Relaxed structures: Pna21 BeSiN2(100) on Pnma LaGaO3(110)

2 cells of BeSiN2(100) on 1 of LaGaO3(110), with [010] along [001]; the film is strained by +1.8% and −4.0% in the plane and +0.7% along its normal. The learned potential PET-MAD placed the film on the substrate, for up to three pairs of terminations. DFT then relaxed up to 6 Å on each side of the interface, with the rest of the substrate held and the rest of the film rigid, and the same atoms of each slab alone.

The interface (28 Be, 18 Ga, 18 La, 56 N, 54 O and 28 Si atoms), relaxed in r2SCAN+rVV10:
202
Lattice="5.5103 0 0 0 9.5152 0 0 0 51.2" pbc="T T F"
O 5.397 8.693 6.73
La 0.134 6.468 7.096
O 2.514 6.509 7.303
O 0.97 4.206 7.434
Ga 0.012 0.022 8.27
Ga 2.568 4.84 8.26
O 4.361 5.676 8.972
O 1.175 1.106 9.19
O 3.152 3.285 9.245
O 4.014 0.464 9.288
La 2.814 7.848 9.267
O 0.387 7.913 9.296
La 0.051 3.336 9.35
O 1.58 5.501 9.753
Ga 2.762 1.634 10.232
Ga 0.005 6.353 10.467
O 3.995 7.277 11.254
O 1.499 2.657 11.447
O 2.408 0.038 11.501
La 5.508 0.012 11.46
O 5.149 4.754 11.529
O 4.237 2.099 11.554
La 2.75 4.775 11.665
O 1.208 7.063 11.841
Ga 0 3.183 12.635
Ga 2.755 7.941 12.635
O 4.277 8.883 13.471
La 2.784 1.526 13.657
O 1.233 4.294 13.71
O 3.137 6.325 13.716
O 0.382 1.625 13.797
O 3.988 3.656 13.802
La 0.028 6.424 13.856
O 1.522 8.583 14.041
Ga 0 0.01 14.877
Ga 2.755 4.767 14.877
O 3.988 0.952 15.713
La 5.482 3.11 15.899
O 2.374 3.209 16.039
O 4.277 5.24 16.044
O 1.522 5.878 15.952
O 5.129 7.91 15.958
La 2.727 8.009 16.098
O 1.233 0.652 16.284
Ga 2.755 1.594 17.119
Ga 0 6.352 17.119
O 4.277 2.536 17.955
La 2.784 4.695 18.141
O 1.233 7.463 18.195
O 3.137 9.494 18.2
La 0.028 0.078 18.34
O 0.382 4.794 18.281
O 3.988 6.825 18.286
O 1.522 2.236 18.526
Ga 0 3.178 19.362
Ga 2.755 7.936 19.362
O 3.988 4.12 20.197
O 5.129 1.563 20.442
La 5.482 6.279 20.383
O 1.522 9.047 20.437
O 2.374 6.378 20.523
O 4.277 8.409 20.529
La 2.727 1.662 20.582
O 1.233 3.821 20.768
Ga 0.023 0.026 21.59
Ga 2.739 4.76 21.608
O 4.246 5.779 22.341
O 1.279 1.103 22.646
La 2.798 7.852 22.583
O 4.069 0.545 22.816
O 3.087 3.166 22.842
O 0.407 7.962 22.772
La 0.006 3.211 22.926
O 1.569 5.466 22.983
Ga 5.502 6.295 23.694
Ga 2.779 1.544 23.975
O 5.145 4.773 24.71
O 4.24 7.373 24.745
O 2.338 9.366 24.736
La 5.502 0.02 24.782
O 1.4 2.399 25.021
O 4.368 2.046 25.187
La 2.59 4.463 25.157
O 1.549 6.847 25.481
Ga 2.854 8.026 25.844
Ga 0.146 2.647 26.623
La 5.23 6.129 26.877
O 4.005 8.808 27.037
O 1.045 4.234 27.067
O 3.841 4.203 27.104
N 0.754 2.081 28.482
N 3.601 2.094 28.687
Be 0.922 3.842 28.687
Si 3.632 3.782 28.676
Si 3.68 8.561 28.666
N 3.639 6.849 28.753
N 0.857 6.883 28.774
Be 0.878 8.464 29.037
Si 2.165 1.496 29.319
N 2.253 9.246 29.339
Be 4.961 1.495 29.418
N 2.271 4.47 29.484
N 5.013 4.458 29.505
Si 2.238 6.221 29.496
N 5.003 9.204 29.543
Be 5 6.257 29.625
N 2.179 2.035 31.042
N 4.977 2.092 31.149
Be 2.233 3.837 31.141
Si 4.995 3.843 31.138
N 2.238 6.806 31.16
N 4.984 6.856 31.225
Be 2.234 8.588 31.205
Si 4.973 8.609 31.184
Be 3.578 1.499 31.93
Si 0.846 1.48 31.978
N 3.616 4.424 32.009
N 0.855 4.461 31.986
Si 0.865 6.215 32.016
Be 3.603 6.225 32.009
N 0.85 9.226 31.985
N 3.595 9.203 32.012
N 0.857 2.05 33.632
Si 3.602 3.843 33.644
N 0.857 6.807 33.632
Si 3.602 8.601 33.644
N 3.595 2.09 33.658
Be 0.847 3.861 33.661
N 3.595 6.848 33.658
Be 0.847 8.618 33.661
Si 2.229 1.465 34.502
Be 4.982 1.477 34.481
N 4.974 4.429 34.516
N 2.231 4.468 34.486
Si 2.229 6.223 34.502
Be 4.982 6.234 34.481
N 2.231 9.226 34.486
N 4.974 9.187 34.516
N 2.221 2.053 36.131
Si 4.981 3.843 36.145
N 2.221 6.811 36.131
Si 4.981 8.6 36.145
N 4.99 2.09 36.158
Be 2.227 3.856 36.164
N 4.99 6.847 36.158
Be 2.227 8.614 36.164
Si 0.851 1.465 37.004
Be 3.607 1.483 36.986
N 3.612 4.427 37.017
N 0.838 4.468 36.988
Si 0.851 6.222 37.004
Be 3.607 6.24 36.986
N 0.838 9.226 36.988
N 3.612 9.185 37.017
N 0.857 2.05 38.638
N 0.857 6.807 38.638
N 3.595 2.09 38.664
Si 3.602 3.843 38.65
Be 0.847 3.861 38.667
N 3.595 6.848 38.664
Be 0.847 8.618 38.667
Si 3.602 8.601 38.65
Si 2.229 1.465 39.508
Be 4.982 1.477 39.488
N 4.974 4.429 39.523
N 2.231 4.468 39.492
Si 2.229 6.223 39.508
Be 4.982 6.234 39.488
N 2.231 9.226 39.492
N 4.974 9.187 39.523
N 2.226 2.056 41.145
N 2.226 6.814 41.145
N 4.98 2.099 41.167
Be 2.235 3.868 41.181
Si 4.98 3.862 41.159
N 4.98 6.856 41.167
Be 2.235 8.626 41.181
Si 4.98 8.62 41.159
Be 3.616 1.424 41.893
Be 3.616 6.182 41.893
Si 0.839 1.455 41.969
N 3.606 4.422 42.034
N 0.857 4.484 41.951
Si 0.839 6.213 41.969
N 0.857 9.242 41.951
N 3.606 9.179 42.034
N 0.854 2.08 43.642
N 0.854 6.838 43.642
N 3.641 2.13 43.807
Be 0.822 3.866 43.814
Si 3.694 3.892 43.76
N 3.641 6.887 43.807
Be 0.822 8.624 43.814
Si 3.694 8.649 43.76
Si 2.242 1.336 44.239
Be 5.004 1.298 44.249
Si 2.242 6.094 44.239
Be 5.004 6.056 44.249
N 2.241 4.477 44.458
N 5.033 4.514 44.486
N 2.241 9.235 44.458
N 5.033 9.272 44.486

The strained slab of Pna21 BeSiN2(100) alone (28 Be, 56 N and 28 Si atoms), relaxed in r2SCAN+rVV10:
112
Lattice="5.5103 0 0 0 9.5152 0 0 0 30.24" pbc="T T F"
N 3.593 2.128 7.228
N 0.799 2.162 7.205
N 0.799 6.92 7.205
N 3.593 6.886 7.228
Be 0.826 3.707 7.432
Si 3.592 3.745 7.439
Be 0.826 8.464 7.432
Si 3.592 8.503 7.439
Si 2.142 1.536 7.921
Be 5.005 1.524 7.896
N 2.195 4.527 7.907
Si 2.142 6.294 7.921
Be 5.005 6.281 7.896
N 2.195 9.284 7.907
N 4.976 4.485 8.046
N 4.976 9.242 8.046
N 2.224 2.057 9.655
N 4.972 2.115 9.734
Si 4.984 3.85 9.718
N 2.224 6.814 9.655
N 4.972 6.873 9.734
Si 4.984 8.608 9.718
Be 2.216 3.825 9.766
Be 2.216 8.583 9.766
Si 0.851 1.497 10.529
Be 3.593 1.502 10.509
N 3.599 4.447 10.55
N 0.849 4.486 10.52
Si 0.851 6.254 10.529
Be 3.593 6.259 10.509
N 0.849 9.244 10.52
N 3.599 9.205 10.55
N 0.854 2.061 12.176
N 3.592 2.101 12.202
Be 0.843 3.872 12.204
Si 3.599 3.854 12.188
N 0.854 6.818 12.176
N 3.592 6.859 12.202
Be 0.843 8.629 12.204
Si 3.599 8.611 12.188
Si 2.226 1.476 13.045
Be 4.979 1.487 13.025
N 2.228 4.479 13.03
Si 2.226 6.234 13.045
Be 4.979 6.245 13.025
N 2.228 9.237 13.03
N 4.971 4.44 13.06
N 4.971 9.198 13.06
N 2.218 2.064 14.675
N 4.987 2.1 14.702
Be 2.224 3.867 14.708
Si 4.978 3.853 14.689
N 2.218 6.821 14.675
N 4.987 6.858 14.702
Be 2.224 8.625 14.708
Si 4.978 8.611 14.689
Si 0.847 1.475 15.548
Be 3.604 1.493 15.53
N 0.835 4.479 15.531
Si 0.847 6.233 15.548
Be 3.604 6.251 15.53
N 0.835 9.236 15.531
N 3.609 4.438 15.561
N 3.609 9.196 15.561
N 0.854 2.061 17.182
N 3.592 2.101 17.208
Be 0.843 3.872 17.211
Si 3.599 3.854 17.194
N 0.854 6.818 17.182
N 3.592 6.859 17.208
Be 0.843 8.629 17.211
Si 3.599 8.611 17.194
Be 4.979 1.487 18.032
N 2.228 4.479 18.036
Be 4.979 6.245 18.032
N 2.228 9.237 18.036
Si 2.226 1.476 18.052
N 4.971 4.44 18.067
Si 2.226 6.234 18.052
N 4.971 9.198 18.067
N 2.223 2.067 19.689
N 4.977 2.109 19.711
Be 2.232 3.879 19.725
Si 4.977 3.873 19.702
N 2.223 6.824 19.689
N 4.977 6.867 19.711
Be 2.232 8.636 19.725
Si 4.977 8.63 19.702
Be 3.613 1.435 20.437
Be 3.613 6.192 20.437
Si 0.836 1.466 20.513
N 0.854 4.495 20.495
Si 0.836 6.224 20.513
N 0.854 9.253 20.495
N 3.603 4.432 20.578
N 3.603 9.19 20.578
N 0.851 2.091 22.186
N 0.851 6.848 22.186
Si 3.691 3.902 22.304
Si 3.691 8.66 22.304
N 3.638 2.14 22.351
Be 0.819 3.877 22.358
N 3.638 6.898 22.351
Be 0.819 8.634 22.358
Si 2.239 1.347 22.782
Be 5 1.309 22.793
Si 2.239 6.105 22.782
Be 5 6.066 22.793
N 2.238 4.488 23.002
N 5.03 4.525 23.03
N 2.238 9.246 23.002
N 5.03 9.282 23.03

The interface (28 Be, 18 Ga, 18 La, 56 N, 54 O and 28 Si atoms), relaxed in r2SCAN+rVV10:
202
Lattice="5.5103 0 0 0 9.5152 0 0 0 51.2" pbc="T T F"
O 5.102 1.419 6.817
La 2.829 1.563 6.917
O 1.742 3.719 6.944
O 1.872 9.005 7.03
Ga 0.242 0.059 7.88
Ga 2.757 4.683 8.064
O 4.142 5.788 8.492
La 0.157 3.271 8.949
La 2.728 7.884 8.929
O 3.957 0.415 9.027
O 1.26 1.199 9.05
O 3.316 3.125 9.01
O 0.288 8.027 9.046
O 1.483 5.425 9.245
Ga 5.452 6.349 9.998
Ga 2.823 1.587 10.146
O 4.006 7.24 10.962
O 5.127 4.717 11.097
La 5.478 9.436 11.119
O 1.574 2.729 11.201
O 2.393 0.014 11.263
O 4.303 2.026 11.318
La 2.724 4.856 11.366
O 1.244 6.99 11.46
Ga 0 3.183 12.33
Ga 2.755 7.941 12.33
O 4.277 8.883 13.166
La 2.784 1.526 13.352
O 1.233 4.294 13.405
O 3.137 6.325 13.411
O 0.382 1.625 13.492
O 3.988 3.656 13.497
La 0.028 6.424 13.551
O 1.522 8.583 13.737
Ga 0 0.01 14.572
Ga 2.755 4.767 14.572
O 3.988 0.952 15.408
La 5.482 3.11 15.594
O 1.522 5.878 15.648
O 2.374 3.209 15.734
O 4.277 5.24 15.739
O 5.129 7.91 15.653
La 2.727 8.009 15.793
O 1.233 0.652 15.979
Ga 2.755 1.594 16.814
Ga 0 6.352 16.814
O 4.277 2.536 17.65
La 2.784 4.695 17.836
O 1.233 7.463 17.89
O 3.137 9.494 17.895
La 0.028 0.078 18.035
O 0.382 4.794 17.976
O 3.988 6.825 17.982
O 1.522 2.236 18.221
Ga 0 3.178 19.057
Ga 2.755 7.936 19.057
O 3.988 4.12 19.892
O 5.129 1.563 20.137
La 5.482 6.279 20.078
O 1.522 9.047 20.132
O 2.374 6.378 20.218
O 4.277 8.409 20.224
La 2.727 1.662 20.277
O 1.233 3.821 20.463
Ga 5.489 0 21.318
Ga 2.756 4.755 21.321
O 4.316 5.675 22.142
O 3.09 3.103 22.263
La 2.781 7.818 22.269
O 3.902 0.422 22.414
O 1.141 1.112 22.478
La 5.508 3.303 22.492
O 0.383 7.925 22.484
O 1.584 5.42 22.797
Ga 2.709 1.634 23.487
Ga 0.043 6.314 23.632
O 4.267 2.104 24.424
O 3.999 7.234 24.39
O 5.112 4.683 24.63
La 5.415 9.451 24.581
O 2.394 0.044 24.724
O 1.619 2.92 24.656
La 2.744 4.91 24.986
O 1.298 6.975 25.09
Ga 5.382 3.02 25.629
Ga 2.746 7.933 25.581
O 0.32 1.361 26.315
La 2.658 1.463 26.796
O 3.997 3.523 26.895
O 3.775 8.55 26.926
Si 4.178 3.98 28.526
N 1.478 5.588 28.522
N 4.187 5.652 28.576
Si 4.129 8.683 28.579
N 1.504 0.83 28.726
N 4.164 0.868 28.715
Be 1.438 4.054 28.899
Be 1.425 8.761 28.96
N 0.055 3.248 29.279
Si 0.107 6.226 29.268
Be 2.804 6.223 29.292
N 0.035 7.998 29.262
Si 0.088 1.49 29.378
N 2.834 3.274 29.401
N 2.808 8.023 29.457
Be 2.832 1.448 29.572
N 0.084 5.69 31.003
N 0.072 0.935 31.064
Be 0.071 3.913 31.086
Si 2.847 3.896 31.064
N 2.833 5.633 31.092
Si 2.839 8.627 31.099
Be 0.063 8.657 31.114
N 2.838 0.867 31.165
Si 1.441 1.508 31.932
Be 4.22 1.493 31.926
N 1.46 3.268 31.883
N 4.214 3.299 31.926
Si 1.445 6.247 31.899
Be 4.221 6.238 31.871
N 1.447 8.018 31.901
N 4.216 8.046 31.936
N 1.443 0.926 33.554
N 4.215 0.885 33.58
Be 1.453 3.872 33.583
Si 4.208 3.89 33.566
N 4.215 5.643 33.58
N 1.443 5.683 33.554
Be 1.453 8.63 33.583
Si 4.208 8.648 33.566
Si 0.071 1.51 34.424
Be 2.828 1.499 34.404
N 0.069 3.265 34.408
N 2.836 3.303 34.439
Si 0.071 6.268 34.424
Be 2.828 6.256 34.404
N 0.069 8.022 34.408
N 2.836 8.061 34.439
N 0.078 0.922 36.054
N 2.82 0.886 36.08
Be 0.073 3.877 36.086
Si 2.829 3.89 36.067
N 2.82 5.643 36.08
N 0.078 5.68 36.054
Be 0.073 8.634 36.086
Si 2.829 8.648 36.067
Si 1.449 1.511 36.926
Be 4.203 1.493 36.908
N 1.461 3.265 36.91
N 4.198 3.305 36.939
Si 1.449 6.268 36.926
Be 4.203 6.25 36.908
N 1.461 8.023 36.91
N 4.198 8.063 36.939
N 1.443 0.926 38.56
N 4.215 0.885 38.586
Be 1.453 3.872 38.589
Si 4.208 3.89 38.572
N 4.215 5.643 38.586
N 1.443 5.683 38.56
Be 1.453 8.63 38.589
Si 4.208 8.648 38.572
Si 0.071 1.51 39.43
Be 2.828 1.499 39.41
N 0.069 3.265 39.415
N 2.836 3.303 39.445
Si 0.071 6.268 39.43
Be 2.828 6.256 39.41
N 0.069 8.022 39.415
N 2.836 8.061 39.445
N 0.073 0.919 41.067
N 2.83 0.877 41.089
Be 0.065 3.865 41.103
Si 2.83 3.871 41.081
N 2.83 5.634 41.089
N 0.073 5.677 41.067
Be 0.065 8.622 41.103
Si 2.83 8.629 41.081
Be 4.194 1.551 41.815
Be 4.194 6.309 41.815
Si 1.461 1.52 41.891
N 1.443 3.248 41.873
Si 1.461 6.278 41.891
N 1.443 8.006 41.873
N 4.204 3.311 41.956
N 4.204 8.069 41.956
N 1.445 0.895 43.565
N 1.445 5.653 43.565
N 4.169 0.846 43.729
Si 4.116 3.841 43.682
Be 1.478 3.867 43.736
N 4.169 5.603 43.729
Be 1.478 8.624 43.736
Si 4.116 8.599 43.682
Si 0.058 1.639 44.161
Be 2.807 1.677 44.171
Si 0.058 6.396 44.161
Be 2.807 6.435 44.171
N 2.778 3.219 44.408
N 0.059 3.256 44.38
N 0.059 8.013 44.38
N 2.778 7.976 44.408

The interface (28 Be, 18 Ga, 18 La, 56 N, 54 O and 28 Si atoms), relaxed in r2SCAN+rVV10:
202
Lattice="5.5103 0 0 0 9.5152 0 0 0 51.2" pbc="T T F"
O 2.406 6.041 6.736
O 4.608 8.413 6.811
La 0.14 6.249 6.868
O 4.757 4.139 6.998
Ga 3.097 4.709 7.791
Ga 5.481 9.45 7.988
O 1.237 1.104 8.631
La 2.917 7.907 8.817
O 4.123 5.893 8.888
La 0.02 3.222 9.038
O 3.028 3.272 9.006
O 0.554 7.936 9.006
O 4.084 0.525 9.088
O 1.294 5.295 9.096
Ga 2.732 1.595 9.94
Ga 0.038 6.351 10.134
O 4.102 7.419 10.947
O 1.475 2.617 11.107
O 2.372 0.034 11.157
La 5.49 0.003 11.164
O 4.228 2.115 11.224
O 5.122 4.748 11.188
La 2.717 4.785 11.198
O 1.328 6.92 11.455
Ga 0 3.183 12.289
Ga 2.755 7.941 12.289
O 4.277 8.883 13.125
La 2.784 1.526 13.311
O 1.233 4.294 13.364
O 3.137 6.325 13.37
O 0.382 1.625 13.451
O 3.988 3.656 13.456
La 0.028 6.424 13.51
O 1.522 8.583 13.696
Ga 0 0.01 14.531
Ga 2.755 4.767 14.531
O 3.988 0.952 15.367
La 5.482 3.11 15.553
O 1.522 5.878 15.607
O 5.129 7.91 15.612
O 2.374 3.209 15.693
O 4.277 5.24 15.698
La 2.727 8.009 15.752
O 1.233 0.652 15.938
Ga 2.755 1.594 16.773
Ga 0 6.352 16.773
O 4.277 2.536 17.609
La 2.784 4.695 17.795
O 1.233 7.463 17.849
O 0.382 4.794 17.935
O 3.988 6.825 17.941
O 3.137 9.494 17.854
La 0.028 0.078 17.994
O 1.522 2.236 18.18
Ga 0 3.178 19.016
Ga 2.755 7.936 19.016
O 3.988 4.12 19.852
La 5.482 6.279 20.037
O 5.129 1.563 20.096
O 1.522 9.047 20.091
La 2.727 1.662 20.236
O 2.374 6.378 20.177
O 4.277 8.409 20.183
O 1.233 3.821 20.422
Ga 0.001 9.507 21.247
Ga 2.721 4.76 21.259
O 4.113 5.725 22.231
O 0.353 7.911 22.265
La 2.763 7.94 22.325
O 1.266 1.037 22.368
O 3.133 3.12 22.351
La 0.021 3.171 22.427
O 4.045 0.534 22.461
O 1.352 5.28 22.572
Ga 5.482 6.374 23.427
Ga 2.8 1.58 23.62
O 4.208 7.527 24.393
O 1.518 2.707 24.493
O 1.368 7.013 24.519
La 0.038 9.461 24.509
La 2.696 4.865 24.61
O 2.441 9.473 24.6
O 4.387 2.072 24.738
O 5.134 4.753 24.724
Ga 0.1 3.107 25.62
Ga 2.575 7.904 25.656
O 3.052 6.283 26.361
La 5.405 6.304 26.821
O 1.17 8.417 26.904
O 0.95 3.909 26.99
Si 1.344 8.89 28.539
N 1.359 1.046 28.622
N 4.154 0.99 28.584
Si 1.307 4.054 28.644
N 1.348 5.76 28.745
N 4.198 5.73 28.752
Be 4.121 8.962 28.923
Be 4.115 4.147 29.011
Si 2.784 1.611 29.329
Be 5.483 1.609 29.342
N 2.724 3.388 29.328
N 2.734 8.153 29.296
Si 2.784 6.397 29.407
N 0.007 8.179 29.432
N 5.494 3.409 29.515
Be 0.009 6.354 29.604
N 0.007 1.026 31.137
N 2.763 1.08 31.058
Si 0.012 4.02 31.15
N 2.76 5.844 31.097
Si 0.021 8.804 31.097
Be 2.754 8.821 31.126
Be 2.749 4.048 31.156
N 0.013 5.777 31.204
Be 1.392 1.629 31.922
Si 4.129 1.638 31.944
N 4.131 3.41 31.949
N 4.144 8.175 31.919
N 1.39 3.44 31.981
Be 1.396 6.403 31.965
Si 4.126 6.417 31.972
N 1.388 8.206 31.965
N 1.393 1.034 33.623
N 4.131 1.075 33.597
Si 1.386 4.039 33.609
Be 4.142 4.021 33.626
N 1.393 5.792 33.623
N 4.131 5.832 33.597
Si 1.386 8.797 33.609
Be 4.142 8.779 33.626
Be 0.006 1.648 34.447
Be 0.006 6.406 34.447
Si 2.759 1.659 34.467
N 2.757 3.414 34.451
N 0.014 3.453 34.481
Si 2.759 6.417 34.467
N 0.014 8.21 34.481
N 2.757 8.172 34.451
N 5.508 1.035 36.123
N 2.767 1.071 36.096
Si 0.007 4.04 36.11
Be 2.761 4.026 36.129
N 2.767 5.829 36.096
N 5.508 5.793 36.123
Si 0.007 8.797 36.11
Be 2.761 8.783 36.129
Be 1.381 1.642 36.951
Si 4.138 1.66 36.969
N 4.15 3.414 36.953
N 1.377 3.455 36.982
Be 1.381 6.4 36.951
Si 4.138 6.418 36.969
N 1.377 8.212 36.982
N 4.15 8.172 36.953
N 1.393 1.034 38.629
N 4.131 1.075 38.603
Si 1.386 4.039 38.615
Be 4.142 4.021 38.632
N 1.393 5.792 38.629
N 4.131 5.832 38.603
Si 1.386 8.797 38.615
Be 4.142 8.779 38.632
Be 0.006 1.648 39.453
Si 2.759 1.659 39.473
N 2.757 3.414 39.457
N 0.014 3.453 39.488
Be 0.006 6.406 39.453
Si 2.759 6.417 39.473
N 0.014 8.21 39.488
N 2.757 8.172 39.457
N 0.008 1.026 41.132
N 2.762 1.069 41.11
Si 0.008 4.02 41.124
Be 2.753 4.014 41.146
N 0.008 5.784 41.132
N 2.762 5.826 41.11
Si 0.008 8.778 41.124
Be 2.753 8.772 41.146
Be 1.372 1.7 41.858
Si 4.149 1.669 41.934
N 4.131 3.398 41.916
Si 4.149 6.427 41.934
Be 1.372 6.458 41.858
N 4.131 8.155 41.916
N 1.382 3.461 41.999
N 1.382 8.218 41.999
N 4.134 1.045 43.608
N 4.134 5.802 43.608
Si 1.294 3.99 43.725
Si 1.294 8.748 43.725
N 1.347 0.995 43.772
Be 4.166 4.016 43.779
N 1.347 5.753 43.772
Be 4.166 8.774 43.779
Si 2.746 1.788 44.204
Be 5.495 1.827 44.214
Si 2.746 6.546 44.204
Be 5.495 6.584 44.214
N 2.747 3.405 44.423
N 2.747 8.162 44.423
N 5.466 3.368 44.451
N 5.466 8.126 44.451
